Relaxed structures: amorphous SiO2/HfO2 with an oxide layer of 50% Mg and 50% Pm

Each slab has the added oxide between SiO2 below and HfO2 above. Learned potentials melted, quenched and relaxed it. DFT then relaxed only its middle, for up to 12 steps.

A slab (Hf24Mg4O106Pm4Si24), relaxed in r2SCAN:
162
Lattice="10.5 0 0 0 10.5 0 0 0 29" pbc="T T F"
O 6.974 1.133 5.299
O 1.548 0.157 5.523
O 4.211 0.313 5.479
O 9.504 0.503 5.489
O 8.792 3.213 5.489
Si 8.408 1.641 5.887
O 10.424 8.464 6.016
Si 5.689 0.572 6.149
O 9.564 5.928 6.137
Si 2.854 0.858 6.195
Si 0.152 10.073 6.182
O 3.076 2.492 6.27
Si 8.686 4.574 6.434
O 7.142 5.053 6.415
O 6.045 9.573 6.644
Si 9.586 7.378 6.914
O 4.683 4.481 7.032
O 8.088 7.968 7.013
O 5.433 1.809 7.186
Si 4.251 2.934 7.332
O 8.391 1.663 7.522
Si 5.97 5.375 7.479
O 5.741 6.997 7.558
Si 6.633 8.383 7.556
O 2.651 0.529 7.805
O 0.215 10.229 7.818
O 0.504 2.255 7.86
O 9.149 4.119 7.928
Si 9.465 2.589 8.324
Si 1.196 0.878 8.439
O 10.138 7.206 8.447
O 3.826 2.789 8.871
O 6.43 4.784 8.915
O 6.766 9.087 8.999
O 4.637 0.235 9.536
O 6.339 2.077 9.85
Si 4.722 1.826 9.884
O 9.104 2.297 9.874
O 1.87 7.224 9.857
Si 0.28 7.597 9.863
O 1.383 0.866 10.045
O 4.43 8.18 10.045
Si 5.482 9.434 10.008
O 0.165 9.162 10.246
Si 6.695 5.077 10.493
Si 7.688 2.296 10.706
O 7.391 6.514 10.791
Si 3.043 7.821 10.814
O 9.955 6.87 11.049
O 5.204 5.078 11.101
Si 1.14 10.134 11.092
O 7.548 3.859 11.21
O 4.126 2.178 11.315
O 2.465 9.214 11.469
O 5.976 9.735 11.522
O 7.866 1.094 11.796
Si 8.525 7.233 11.754
O 8.329 8.858 11.891
O 3.322 6.71 11.962
Si 7.356 10.105 12.326
Si 4.375 5.541 12.399
O 0.554 0.152 12.486
Si 3.933 2.549 12.878
O 3.693 4.201 13.018
O 8.487 6.572 13.198
O 2.559 1.898 13.377
O 5.333 6.216 13.497
O 5.274 2.067 13.638
Pm 0.639 2.803 13.877
O 7.083 10.177 13.916
O 0.784 4.97 14.223
Mg 7.055 5.912 14.298
Hf 0.751 9.891 14.374
Mg 4.898 7.861 14.47
Mg 9.845 6.251 14.606
O 10.11 8.407 14.781
O 10.159 0.83 15.098
O 3.052 7.45 15.12
Hf 5.682 0.822 15.163
O 8.339 4.796 15.177
O 4.683 9.603 15.424
O 6.586 7.455 15.502
O 1.696 2.815 15.896
Pm 2.103 5.486 15.958
O 1.831 10.11 16.012
O 4.306 1.837 16.188
Pm 8.575 9.565 16.206
O 7.191 0.963 16.44
Hf 3.189 8.824 16.608
O 10.329 5.919 16.696
Si 3.018 2.501 16.815
Mg 0.412 1.452 16.985
Hf 8.577 4.651 17.078
Si 6.282 7.381 17.1
O 3.332 3.969 17.479
O 4.699 7.422 17.468
O 7.033 6.054 17.64
O 2.112 7.183 17.648
O 9.846 3.128 17.717
O 6.985 8.696 17.757
O 9.414 0.489 17.916
O 7.093 3.474 17.922
O 2.36 1.59 18.008
O 9.921 8.481 17.996
Hf 7.625 1.545 18.463
Hf 0.188 6.751 18.553
O 3.296 9.449 18.645
O 5.962 0.542 18.938
O 9.135 5.402 19.102
O 1.261 5.034 19.215
Hf 3.292 7.419 19.36
Hf 3.014 3.963 19.564
Pm 6.586 4.882 19.628
O 4.225 5.554 19.64
Hf 9.818 9.683 19.64
Hf 2.869 0.625 19.721
Hf 10.168 3.702 19.652
Hf 6.622 9.331 19.711
O 1.076 0.082 19.946
O 8.164 0.204 20.031
O 4.269 2.473 20.07
O 8.326 2.87 20.117
O 1.333 7.684 20.093
O 1.395 2.688 20.198
O 5.004 8.089 20.189
O 8.313 8.134 20.178
O 3.026 4.011 21.791
O 6.537 4.009 21.794
O 10.033 4.011 21.794
O 3.029 9.258 21.786
O 6.537 9.258 21.788
O 10.032 9.259 21.787
O 3.028 1.482 21.985
O 6.533 1.481 21.983
O 10.03 1.482 21.988
O 3.031 6.731 21.986
O 6.53 6.729 21.982
O 10.029 6.73 21.986
Hf 1.279 2.598 22.277
Hf 4.78 2.595 22.27
Hf 8.282 2.599 22.275
Hf 1.279 7.845 22.268
Hf 4.781 7.845 22.271
Hf 8.28 7.847 22.269
Hf 3.029 0.006 23.372
Hf 6.532 0.01 23.373
Hf 10.03 0.007 23.374
Hf 3.029 5.259 23.378
Hf 6.53 5.261 23.377
Hf 10.029 5.26 23.38
O 4.777 3.964 23.741
O 1.282 9.21 23.743
O 4.781 9.213 23.741
O 8.283 9.213 23.744
O 1.279 1.153 23.803
O 4.781 1.154 23.795
O 8.28 1.156 23.802
O 1.282 3.963 23.753
O 8.285 3.965 23.752
O 1.279 6.406 23.8
O 4.782 6.407 23.803
O 8.276 6.408 23.8

A slab (Hf24Mg4O106Pm4Si24), relaxed in r2SCAN:
162
Lattice="10.5 0 0 0 10.5 0 0 0 29" pbc="T T F"
O 3.003 5.303 5.424
O 2.218 7.992 5.457
O 0.328 6.162 5.657
O 0.389 10.054 5.694
O 3.007 0.001 5.987
O 3.948 2.685 5.978
Si 1.937 6.441 5.962
O 8.006 0.011 6.115
O 5.602 4.932 6.204
O 9.13 8.247 6.183
Si 1.809 9.397 6.219
Si 4.059 4.326 6.27
O 8.254 5.712 6.421
Si 9.542 6.713 6.535
Si 9.46 9.825 6.478
Si 3.913 1.186 6.696
O 5.473 0.71 6.852
Si 6.841 5.403 7.201
Si 6.946 0.243 7.358
O 2.064 6.485 7.587
O 3.537 4.511 7.75
O 1.465 8.93 7.782
O 6.519 6.773 8.025
O 9.767 10.467 7.968
O 3.166 1.264 8.142
O 10.076 6.903 8.061
O 6.835 9.361 8.228
O 7.665 1.368 8.309
O 7.048 4.171 8.257
Si 1.074 7.456 8.422
Si 9.141 1.09 8.984
Si 6.793 7.977 9.083
O 10.055 2.446 9.22
O 5.085 2.242 9.298
Si 3.782 5.184 9.255
O 3.972 6.814 9.261
Si 6.2 3.41 9.501
Si 3.522 1.768 9.602
O 2.312 2.893 9.728
O 5.158 4.605 9.863
O 1.143 7.251 10.023
O 5.532 8.495 10.063
Si 0.757 2.95 10.212
O 7.999 8.219 10.172
O 9.144 0.189 10.356
O 0.337 4.518 10.491
O 2.739 5.224 10.527
O 3.451 0.644 10.693
O 7.182 2.799 10.673
Si 4.434 7.468 10.682
Si 1.275 5.77 10.91
Si 8.22 9.586 11.135
O 6.859 0.054 11.401
Mg 4.838 10.121 11.44
O 0.716 1.961 11.458
O 5.331 6.454 11.551
O 3.507 8.385 11.652
Si 6.982 1.732 11.949
Pm 0.974 8.73 12.054
O 0.942 6.397 12.334
O 5.438 2.032 12.403
O 9.008 9.01 12.428
Si 1.224 1.643 12.96
Si 5.982 6.367 13.015
O 8.091 1.676 13.056
O 7.448 5.732 13.094
O 1 0.056 13.19
O 2.808 1.957 13.257
O 4.501 10.441 13.465
Si 4.371 1.554 13.574
O 6.037 7.895 13.614
Mg 4.214 8.617 13.828
O 0.434 2.725 13.882
O 2.486 4.674 13.877
O 5.056 5.347 13.857
Mg 0.629 5.231 14.024
O 9.493 6.221 14.401
O 3.147 7.213 14.43
Si 3.548 5.673 14.515
Si 8.122 5.383 14.595
Pm 8.071 8.31 14.665
O 4.64 2.324 14.958
O 7.797 3.848 14.968
Pm 9.135 1.89 15.134
Mg 5.705 3.915 15.507
Pm 2.232 3.014 15.633
O 7.341 6.254 15.744
O 0.683 1.156 15.945
O 0.659 4.665 15.909
O 8.082 10.198 15.89
O 3.955 5.033 15.96
O 5.916 4.183 17.492
O 9.148 4.176 17.6
O 9.34 6.735 17.636
O 5.689 9.481 17.596
O 2.449 9.614 17.632
O 9.217 1.36 17.691
O 5.802 1.492 17.675
O 2.585 1.64 17.681
Hf 0.511 5.317 17.749
O 2.288 6.717 17.688
Hf 7.416 0.228 17.794
Hf 0.827 0.447 17.763
O 2.35 4.205 17.752
O 5.74 6.702 17.8
Hf 7.544 5.488 17.906
Hf 4.034 5.472 17.994
Hf 4.119 0.185 18.154
O 0.273 9.21 18.735
O 7.742 9.181 19.018
Hf 2.261 8.09 19.107
Hf 9.236 2.847 19.169
Hf 5.865 2.883 19.198
Hf 9.358 7.915 19.241
Hf 5.798 8.107 19.173
Hf 2.347 2.917 19.285
O 0.49 3.963 19.338
O 4.157 4.028 19.446
O 7.531 4.033 19.467
O 4.061 9.246 19.54
O 0.673 1.458 19.571
O 7.521 1.453 19.636
O 7.561 6.707 19.631
O 3.995 6.773 19.646
O 4.101 1.486 19.721
O 0.592 6.773 19.678
O 2.317 2.635 21.338
O 5.814 2.635 21.335
O 9.316 2.637 21.335
O 2.318 7.882 21.322
O 5.821 7.886 21.321
O 9.324 7.883 21.319
O 2.319 0.107 21.526
O 5.818 0.109 21.529
O 9.321 0.109 21.523
O 2.321 5.353 21.521
O 5.819 5.356 21.514
O 9.32 5.355 21.519
Hf 0.569 1.223 21.817
Hf 4.068 1.224 21.822
Hf 7.57 1.224 21.819
Hf 0.571 6.47 21.802
Hf 4.07 6.472 21.8
Hf 7.57 6.473 21.8
Hf 2.32 3.888 22.92
Hf 5.819 3.891 22.915
Hf 9.318 3.889 22.917
Hf 2.319 9.131 22.91
Hf 5.82 9.133 22.911
Hf 9.321 9.132 22.907
O 0.565 2.59 23.292
O 4.071 2.593 23.295
O 7.567 2.595 23.291
O 0.57 5.033 23.335
O 4.071 5.037 23.336
O 7.566 5.039 23.334
O 0.569 7.834 23.277
O 4.073 7.839 23.273
O 7.572 7.84 23.273
O 0.569 10.276 23.339
O 4.066 10.28 23.344
O 7.572 10.281 23.34

A slab (Hf24Mg4O106Pm4Si24), relaxed in r2SCAN:
162
Lattice="10.5 0 0 0 10.5 0 0 0 29" pbc="T T F"
O 5.545 3.432 5.424
O 0.218 3.483 5.419
O 7.656 1.917 5.493
O 2.867 2.865 5.457
O 0.972 0.906 5.556
O 0.403 8.743 5.613
O 8.999 10.304 5.612
O 10.279 6.094 5.73
O 8.203 4.44 5.829
Si 1.363 2.436 5.946
Si 7.058 3.302 6.041
O 2.228 7.192 6.142
Si 0.024 10.211 6.134
Si 9.795 4.607 6.18
Si 4.264 2.882 6.303
Si 7.805 0.562 6.358
Si 0.621 7.326 6.353
O 6.435 10.212 6.353
O 4.045 9.175 6.603
O 4.459 1.349 6.832
Si 5.028 10.358 7.136
Si 3.308 7.849 7.151
O 4.31 6.599 7.441
O 1.403 2.57 7.568
O 6.815 3.069 7.612
O 4.238 3.925 7.561
O 10.083 4.404 7.791
O 0.079 10.281 7.771
O 8.265 0.832 7.903
O 0.199 7.421 7.937
O 2.075 5.135 7.973
Si 3.682 5.298 8.195
Si 1.043 3.939 8.367
O 7.618 5.547 8.543
O 2.537 8.238 8.54
O 5.268 10.115 8.715
Si 9.358 0.05 8.824
Si 7.244 4.033 8.872
Pm 9.493 6.384 9.371
O 8.889 9.094 9.488
O 8.622 3.446 9.592
O 3.658 5.991 9.73
O 1.053 3.659 9.926
Si 3.006 7.534 9.936
O 6.064 3.835 9.976
O 9.62 1.042 10.062
Si 5.088 9.811 10.351
O 3.97 8.642 10.608
O 6.502 9.089 10.63
Si 8.906 2.333 10.727
O 1.635 7.338 10.799
Si 8.056 8.866 10.91
O 8.2 7.229 11.228
O 7.415 2.117 11.389
O 4.996 0.491 11.471
Si 6.481 3.543 11.534
Si 0.811 3.71 11.544
O 0.414 5.29 11.748
O 9.945 2.874 11.832
O 7.546 4.719 11.961
O 8.546 9.827 12.066
Si 1.286 6.624 12.236
O 5.719 6.582 12.245
Si 7.255 6.303 12.312
O 1.977 3.088 12.436
O 5.121 3.519 12.397
Mg 6.958 0.428 12.652
Mg 3.776 2.094 12.654
Mg 4.37 5.412 12.918
O 2.58 6.149 13.044
O 0.419 7.542 13.204
O 7.962 6.668 13.734
O 7.082 2.16 13.925
O 7.691 10.225 14.332
Pm 9.737 9.148 14.379
O 3.478 2.126 14.616
Si 8.075 1.215 14.839
O 9.712 1.32 14.793
O 4.705 5.174 14.845
Mg 1.794 6.718 14.893
Pm 1.355 2.773 14.987
Si 7.552 6.681 15.322
Pm 5.531 3.055 15.504
O 6.055 7.273 15.566
O 1.855 4.839 15.725
O 3.462 7.513 15.721
O 0.968 8.39 15.749
Si 4.686 6.462 15.838
O 8.502 7.893 15.883
O 7.711 5.253 16.032
O 7.336 1.413 16.267
Hf 2.266 8.584 17.212
O 1.382 2.829 17.395
O 4.51 5.815 17.351
O 1.337 10.437 17.451
O 3.939 2.951 17.571
O 6.493 3.423 17.586
Hf 2.562 4.681 17.623
O 3.834 10.095 17.686
O 9.255 10.122 17.701
O 1.949 6.615 17.832
O 9.049 3.017 17.872
O 9.492 6.459 17.855
Hf 8.307 8.257 17.925
Hf 7.939 1.181 18.122
Hf 2.665 1.32 18.104
Hf 7.951 4.849 18.106
O 6.925 6.848 18.313
O 6.827 9.643 18.265
O 1.301 8.49 19.13
Hf 0.039 3.049 19.226
Hf 5.308 3.131 19.197
O 1.267 4.676 19.205
Hf 0.363 6.571 19.241
Hf 0.151 10.145 19.208
Hf 5.165 10.082 19.217
O 6.396 1.379 19.349
Hf 5.242 6.358 19.27
O 1.292 1.367 19.571
O 3.936 4.767 19.642
O 6.528 4.759 19.632
O 4.406 8.214 19.648
O 3.958 1.315 19.705
O 9.261 1.266 19.741
O 9.315 8.336 19.703
O 9.302 4.761 19.752
O 5.207 3.035 21.368
O 10.458 3.036 21.37
O 5.21 6.537 21.371
O 10.46 6.537 21.371
O 5.209 10.035 21.371
O 10.459 10.036 21.37
O 2.68 3.034 21.565
O 7.931 3.033 21.564
O 2.68 6.532 21.565
O 7.931 6.533 21.566
O 2.681 10.031 21.566
O 7.93 10.033 21.566
Hf 3.794 1.283 21.853
Hf 9.044 1.283 21.853
Hf 3.794 4.782 21.853
Hf 9.046 4.782 21.854
Hf 3.795 8.283 21.855
Hf 9.045 8.284 21.854
Hf 1.209 3.031 22.954
Hf 6.458 3.031 22.954
Hf 1.209 6.531 22.956
Hf 6.459 6.531 22.955
Hf 1.209 10.03 22.955
Hf 6.459 10.031 22.954
O 5.162 1.286 23.326
O 10.413 1.285 23.327
O 5.163 4.785 23.326
O 10.412 4.785 23.328
O 5.162 8.285 23.329
O 10.412 8.287 23.33
O 2.354 1.281 23.376
O 7.604 1.281 23.376
O 2.355 4.781 23.379
O 7.605 4.781 23.378
O 2.353 8.279 23.378
O 7.603 8.281 23.378

A slab (Hf24Mg4O106Pm4Si24), relaxed in r2SCAN:
162
Lattice="10.5 0 0 0 10.5 0 0 0 29" pbc="T T F"
O 1.528 5.65 5.451
O 10.086 7.745 5.55
O 7.409 8.107 5.639
O 4.692 8.739 5.592
O 2.846 0.21 5.7
O 0.362 1.265 5.726
O 2.357 2.89 5.652
O 3.949 4.829 6.076
Si 0.961 7.053 6.132
O 2.122 8.178 6.071
O 8.904 10.155 6.12
Si 1.901 1.433 6.214
Si 2.369 4.428 6.206
Si 8.849 8.543 6.271
Si 3.306 9.261 6.298
O 8.444 2.309 6.351
O 6.804 4.389 6.364
Si 5.981 8.136 6.402
Si 9.491 1.085 6.572
Si 5.364 5.053 6.846
O 5.612 6.641 6.885
Si 8.04 3.655 7.175
O 9.398 4.539 7.427
O 0.579 6.617 7.65
O 1.598 4.3 7.661
O 6.166 9.104 7.71
O 1.927 1.31 7.847
O 8.875 8.168 7.846
O 3.611 9.394 7.898
O 9.86 1.13 8.159
Si 0.256 5.11 8.165
O 5.057 4.369 8.276
O 7.438 3.297 8.652
Si 4.966 9.235 8.789
Si 0.757 1.27 8.963
Si 8.601 8.434 9.417
O 4.772 7.902 9.648
O 1.091 10.303 9.604
Si 4.324 4.285 9.705
O 8.051 9.958 9.716
O 5.409 10.497 9.714
O 0.095 4.974 9.767
O 3.414 2.981 9.953
O 7.584 7.343 9.957
O 0.875 2.378 10.068
O 3.62 5.678 10.103
O 10.02 8.319 10.239
Si 7.109 3.385 10.263
O 2.192 7.918 10.292
Si 6.842 0.223 10.466
Si 0.975 8.969 10.467
O 5.631 4.075 10.637
Si 3.633 7.235 10.595
O 7.176 1.801 10.691
Si 2.19 2.704 10.99
O 7.838 4.403 11.297
Si 0.282 4.598 11.384
O 1.859 4.143 11.639
Pm 6.626 6.436 11.611
O 2.424 1.409 11.94
O 6.736 10.008 11.948
O 4.29 7.362 12.034
O 1.042 9.49 12.017
O 10.012 3.38 12.084
O 0.023 6.02 12.128
Si 1.898 0.161 12.864
O 8.285 7.253 12.92
O 5.401 1.668 13.065
Si 6.407 0.47 13.291
Si 9.628 6.47 13.424
Pm 9.401 9.482 13.532
Pm 8.476 3.306 13.583
Mg 4.498 8.515 13.7
O 3.092 9.966 13.656
O 0.619 0.581 13.766
O 7.952 0.932 13.757
O 10.466 7.581 14.284
O 9.404 5.238 14.415
O 5.887 10.004 14.493
O 5.053 6.955 14.714
Pm 4.334 1.417 15.122
O 2.264 2.13 15.302
O 9.474 2.532 15.514
O 6.224 2.686 15.585
Hf 0.57 1.345 15.698
O 2.599 6.139 15.714
Mg 0.716 6.356 15.668
O 9.478 10.059 15.707
Mg 7.841 1.185 15.801
Si 4.138 6.479 15.916
O 4.771 5.347 16.981
O 4.145 7.776 17.064
O 1.083 0.013 17.23
O 0.39 5.166 17.211
O 0.68 7.911 17.188
O 7.638 7.847 17.262
O 4.183 10.325 17.27
O 7.432 10.363 17.303
O 0.687 2.565 17.436
O 4.157 2.685 17.385
Hf 6.049 3.556 17.399
O 7.727 4.947 17.366
O 7.824 2.428 17.454
Hf 9.341 8.969 17.459
Mg 2.381 3.577 17.655
Hf 9.441 3.667 17.684
Hf 2.441 8.98 17.687
Hf 5.923 8.985 17.677
Hf 0.67 6.328 18.827
Hf 7.661 6.311 18.805
Hf 7.708 1.09 18.947
Hf 4.18 1.194 18.88
Hf 4.206 6.188 18.89
Hf 0.772 1.157 18.958
O 5.965 2.185 19.047
O 9.429 7.403 18.952
O 2.471 7.45 19.002
O 5.864 7.46 19.013
O 9.457 10.123 19.134
O 2.458 2.161 19.241
O 9.488 2.191 19.224
O 2.51 4.94 19.162
O 5.873 4.907 19.305
O 9.468 4.896 19.348
O 2.447 10.101 19.342
O 5.909 10.122 19.336
O 0.692 0.764 20.98
O 4.193 0.762 20.982
O 7.696 0.765 20.981
O 0.696 6.012 20.979
O 4.194 6.013 20.977
O 7.694 6.015 20.979
O 0.698 3.486 21.175
O 4.196 3.486 21.176
O 7.696 3.488 21.174
O 0.7 8.737 21.177
O 4.197 8.736 21.177
O 7.696 8.738 21.176
Hf 2.447 4.601 21.463
Hf 5.946 4.601 21.462
Hf 9.447 4.601 21.462
Hf 2.449 9.851 21.467
Hf 5.947 9.852 21.466
Hf 9.448 9.851 21.464
Hf 0.697 2.014 22.564
Hf 4.197 2.016 22.566
Hf 7.697 2.016 22.564
Hf 0.698 7.264 22.563
Hf 4.196 7.263 22.564
Hf 7.695 7.265 22.563
O 2.444 0.723 22.936
O 5.946 0.723 22.936
O 9.447 0.719 22.936
O 2.449 5.972 22.933
O 5.945 5.972 22.933
O 9.445 5.969 22.934
O 2.447 3.164 22.993
O 5.947 3.163 22.99
O 9.447 3.16 22.987
O 2.447 8.413 22.995
O 5.946 8.412 22.992
O 9.447 8.409 22.987

A slab (Hf24Mg4O106Pm4Si24), relaxed in r2SCAN:
162
Lattice="10.5 0 0 0 10.5 0 0 0 29" pbc="T T F"
O 2.196 9.582 5.407
O 3.457 1.497 5.546
O 4.907 9.695 5.565
O 2.229 6.995 5.692
O 3.56 4.339 5.789
O 10.252 8.343 5.922
Si 3.481 10.419 5.977
Si 1.383 8.343 6.125
O 7.583 8.795 6.177
Si 3.714 2.834 6.476
Si 2.72 5.62 6.455
Si 6.082 9.27 6.642
O 10.402 2.577 6.686
O 9.355 0.16 6.762
O 1.267 4.969 6.776
Si 9.071 9.065 6.833
O 5.261 2.635 6.996
O 6.335 0.138 7.457
Si 9.438 1.567 7.542
Si 0.986 3.529 7.45
O 5.471 8.047 7.505
O 2.467 2.821 7.573
O 3.37 10.364 7.617
O 7.912 2.169 7.695
O 3.667 6.087 7.702
O 1.453 8.596 7.731
Si 6.341 1.71 7.812
O 9.073 8.654 8.421
Si 4.519 7.212 8.514
Si 2.511 9.425 8.635
O 0.241 3.894 8.824
O 10.253 1.353 8.936
O 9.43 6.233 9.162
O 3.45 8.221 9.225
O 5.987 1.89 9.375
O 5.422 6.566 9.658
Si 9.674 7.783 9.708
Si 9.797 4.778 9.784
O 1.873 10.373 9.785
Si 0.573 0.799 10.187
O 8.413 3.996 10.159
O 0.686 7.726 10.196
O 7.316 10.47 10.67
Si 6.26 1.178 10.807
O 1.202 2.102 10.944
O 8.727 8.305 10.971
O 10.049 0.005 11.099
O 5.836 4.424 11.081
O 0.29 4.724 11.143
Si 5.047 5.883 11.073
O 3.504 5.452 11.201
Mg 1.806 6.56 11.243
O 4.776 0.953 11.405
Si 7.388 3.914 11.429
Si 8.597 9.85 11.542
O 7.006 2.329 11.781
Si 0.686 3.292 11.953
O 5.584 6.761 12.287
Pm 4.092 3.222 12.379
O 7.908 4.627 12.703
O 2.257 7.787 12.745
Pm 3.721 9.846 12.742
O 1.974 3.594 12.883
O 10.078 2.799 12.976
O 8.405 10.297 13.055
O 5.614 9.1 13.313
Si 6.191 7.617 13.558
Mg 8.925 5.859 13.763
O 0.451 5.979 13.854
O 7.68 7.313 13.949
O 4.411 1.557 13.963
Si 1.404 7.285 14.049
Pm 8.326 1.756 14.156
O 4.213 4.683 14.284
O 0.551 8.494 14.674
O 2.563 10.466 14.713
O 5.286 7.108 14.9
Pm 0.812 3.62 15.001
O 9.026 4.131 15.086
Si 4.062 6.049 15.131
O 2.616 6.81 15.122
Si 3.569 1.13 15.278
O 10.203 1.42 15.539
Mg 5.16 3.572 15.632
O 6.649 2.282 15.704
O 2.729 2.468 15.717
Hf 0.748 10.068 15.855
O 6.519 4.961 15.991
Si 8.056 4.564 16.28
O 4.254 0.774 16.706
O 4.188 5.802 16.741
O 8.505 6.079 16.697
Hf 6.355 6.904 17.056
O 2.046 9.047 17.169
O 10.098 9.308 17.271
O 1.019 3.506 17.443
O 1.013 6.416 17.498
O 1.176 0.918 17.559
O 8.214 0.922 17.639
O 4.669 3.218 17.555
O 8.236 3.543 17.555
O 4.791 8.183 17.553
O 7.777 8.264 17.61
Hf 6.529 2.067 17.729
Hf 2.874 7.272 17.684
Hf 9.7 7.3 17.819
Hf 2.878 2.044 17.879
Hf 9.93 1.962 17.977
O 6.258 5.777 18.665
O 6.144 0.445 18.82
Hf 1.155 9.847 18.993
Hf 8.1 9.795 18.985
O 3.045 0.462 19.14
Hf 4.651 4.571 19.1
Hf 0.977 4.789 19.05
O 2.949 5.734 19.079
O 9.702 5.764 19.145
Hf 4.683 9.601 19.056
Mg 8.044 4.641 19.287
O 9.952 0.501 19.37
O 2.886 3.244 19.497
O 6.371 3.238 19.486
O 10.032 3.219 19.535
O 2.831 8.389 19.472
O 9.891 8.436 19.527
O 6.395 8.615 19.641
O 1.141 4.393 21.179
O 4.64 4.392 21.18
O 8.142 4.394 21.18
O 1.14 9.641 21.161
O 4.637 9.64 21.161
O 8.139 9.641 21.163
O 1.142 1.87 21.37
O 4.645 1.867 21.369
O 8.144 1.869 21.371
O 1.141 7.115 21.362
O 4.642 7.115 21.364
O 8.141 7.115 21.363
Hf 2.892 8.232 21.646
Hf 6.392 8.232 21.645
Hf 9.892 8.231 21.646
Hf 2.894 2.984 21.666
Hf 6.393 2.984 21.666
Hf 9.892 2.985 21.666
Hf 1.143 0.395 22.749
Hf 4.643 0.393 22.749
Hf 8.143 0.395 22.75
Hf 1.141 5.651 22.759
Hf 4.641 5.652 22.76
Hf 8.141 5.652 22.76
O 2.89 4.359 23.134
O 6.391 4.36 23.134
O 9.89 4.359 23.135
O 2.893 9.607 23.114
O 6.39 9.606 23.113
O 9.895 9.604 23.114
O 2.893 1.545 23.185
O 6.395 1.544 23.188
O 9.893 1.544 23.188
O 2.89 6.801 23.179
O 6.391 6.802 23.181
O 9.891 6.801 23.181

A slab (Hf24Mg4O106Pm4Si24), relaxed in r2SCAN:
162
Lattice="10.5 0 0 0 10.5 0 0 0 29" pbc="T T F"
O 2.8 1.732 5.328
O 3.78 4.45 5.421
O 2.109 9.531 5.561
O 5.702 6.305 5.676
O 2.849 6.98 5.753
Si 3.501 2.99 6.11
Si 4.111 5.93 6.072
O 8.087 7.658 6.147
Si 2.239 0.499 6.259
Si 1.842 8.138 6.402
O 8.111 5.045 6.549
Si 7.133 6.383 6.548
O 0.204 7.961 6.459
O 4.866 2.257 6.601
O 0.777 1.049 6.686
O 9.102 10.183 6.664
Si 9.228 8.556 6.916
O 8.94 2.442 6.973
Si 9.775 1.052 7.273
O 2.535 3.349 7.375
O 3.264 0.193 7.54
Si 8.142 3.76 7.574
O 4.159 5.885 7.696
O 6.579 3.515 7.852
O 2.259 8.384 7.971
Si 5.511 2.351 8.075
O 6.653 6.576 8.091
O 4.837 8.443 8.105
Si 3.508 9.333 8.434
Si 5.133 6.892 8.539
O 8.918 8.432 8.507
O 6.283 1.079 8.72
O 9.939 0.973 8.893
Si 2.794 3.078 8.944
O 4.367 2.756 9.144
O 8.663 4.085 9.085
O 2.015 1.709 9.323
Si 0.499 1.706 9.868
O 0.184 3.275 9.994
O 2.401 4.295 9.998
O 3.654 9.687 9.994
O 4.966 6.645 10.108
Si 8.506 8.514 10.073
Si 6.913 0.806 10.205
O 7.769 9.941 10.265
O 7.863 2.031 10.623
Si 8.102 3.665 10.572
O 0.422 6.082 10.634
O 7.499 7.337 10.599
Si 0.898 4.518 10.759
O 6.648 4.255 11.014
O 9.786 8.366 11.086
O 5.613 0.616 11.189
Si 6.023 7.136 11.246
O 0.511 0.986 11.287
Si 4.607 9.856 11.299
O 9.114 4.179 11.676
O 5.533 8.6 11.701
Si 0.223 7.233 11.772
O 1.684 7.89 12.156
O 1.16 4.348 12.324
O 5.878 6.162 12.517
O 3.57 9.921 12.522
Mg 3.011 4.004 12.607
Si 6.162 4.516 12.566
Si 1.12 1.297 12.75
O 2.526 2.04 12.897
O 4.873 3.644 12.921
Si 2.351 9.042 13.101
O 10.119 6.689 13.257
O 1.221 10.202 13.31
O 10.444 1.885 13.685
O 7.266 4.317 13.733
Pm 9.693 4.045 13.769
O 2.898 4.601 14.534
O 2.787 8.392 14.502
Pm 3.639 2.48 14.934
Mg 2.529 6.418 14.933
Si 9.861 7.141 14.871
O 9.227 8.617 14.918
Pm 10.467 0.065 15.24
Mg 7.203 4.624 15.623
O 8.72 6.167 15.555
O 8.405 0.694 15.657
O 1.884 1.288 15.745
O 0.759 6.869 15.689
O 5.028 0.511 15.789
Pm 6.973 9.452 15.752
O 8.722 3.48 15.877
Mg 3.743 9.33 16.011
O 5.252 7.911 16.076
Hf 8.335 2.057 17.092
O 6.416 2.905 17.209
O 3.459 2.657 17.39
O 6.654 5.508 17.368
O 3.033 7.929 17.448
O 0.483 10.168 17.404
O 3.26 5.467 17.532
O 3.388 0.019 17.69
O 6.856 0.298 17.712
Hf 1.71 1.369 17.746
O 10.323 2.215 17.691
O 10.36 5.171 17.707
Hf 8.612 6.394 17.707
Hf 4.896 6.767 17.668
Hf 5.064 1.353 17.822
O 7.485 8.134 17.779
Hf 1.416 6.652 18.004
O 10.062 7.686 18.143
Hf 3.352 4.035 19.05
O 8.381 2.982 19.062
Hf 10.337 3.773 19.107
Hf 6.654 4.08 19.052
O 5.081 8.143 19.108
Hf 10.48 9.387 19.137
O 1.675 2.868 19.239
Hf 3.281 9.189 19.177
Hf 6.809 9.434 19.168
O 5.057 2.846 19.367
O 5.044 5.426 19.513
O 8.378 5.527 19.518
O 1.597 8.066 19.488
O 5.089 0.134 19.588
O 1.624 0.152 19.613
O 1.616 5.367 19.587
O 8.654 10.238 19.594
O 3.329 4.205 21.244
O 6.829 4.204 21.245
O 10.328 4.206 21.247
O 3.329 9.454 21.244
O 6.829 9.454 21.245
O 10.328 9.456 21.243
O 3.329 1.481 21.44
O 6.83 1.482 21.442
O 10.329 1.482 21.441
O 3.329 6.732 21.442
O 6.83 6.731 21.441
O 10.33 6.733 21.438
Hf 1.578 0.369 21.726
Hf 5.079 0.369 21.729
Hf 8.578 0.37 21.728
Hf 1.578 5.62 21.729
Hf 5.079 5.619 21.729
Hf 8.58 5.619 21.729
Hf 3.329 2.955 22.827
Hf 6.829 2.956 22.829
Hf 10.329 2.955 22.829
Hf 3.33 8.205 22.829
Hf 6.831 8.204 22.828
Hf 10.33 8.204 22.827
O 1.582 4.249 23.201
O 5.075 4.25 23.202
O 8.576 4.251 23.203
O 1.577 9.5 23.2
O 5.079 9.499 23.202
O 8.578 9.499 23.201
O 1.578 1.808 23.252
O 5.079 1.809 23.253
O 8.58 1.81 23.254
O 1.578 7.059 23.254
O 5.08 7.059 23.253
O 8.582 7.058 23.254
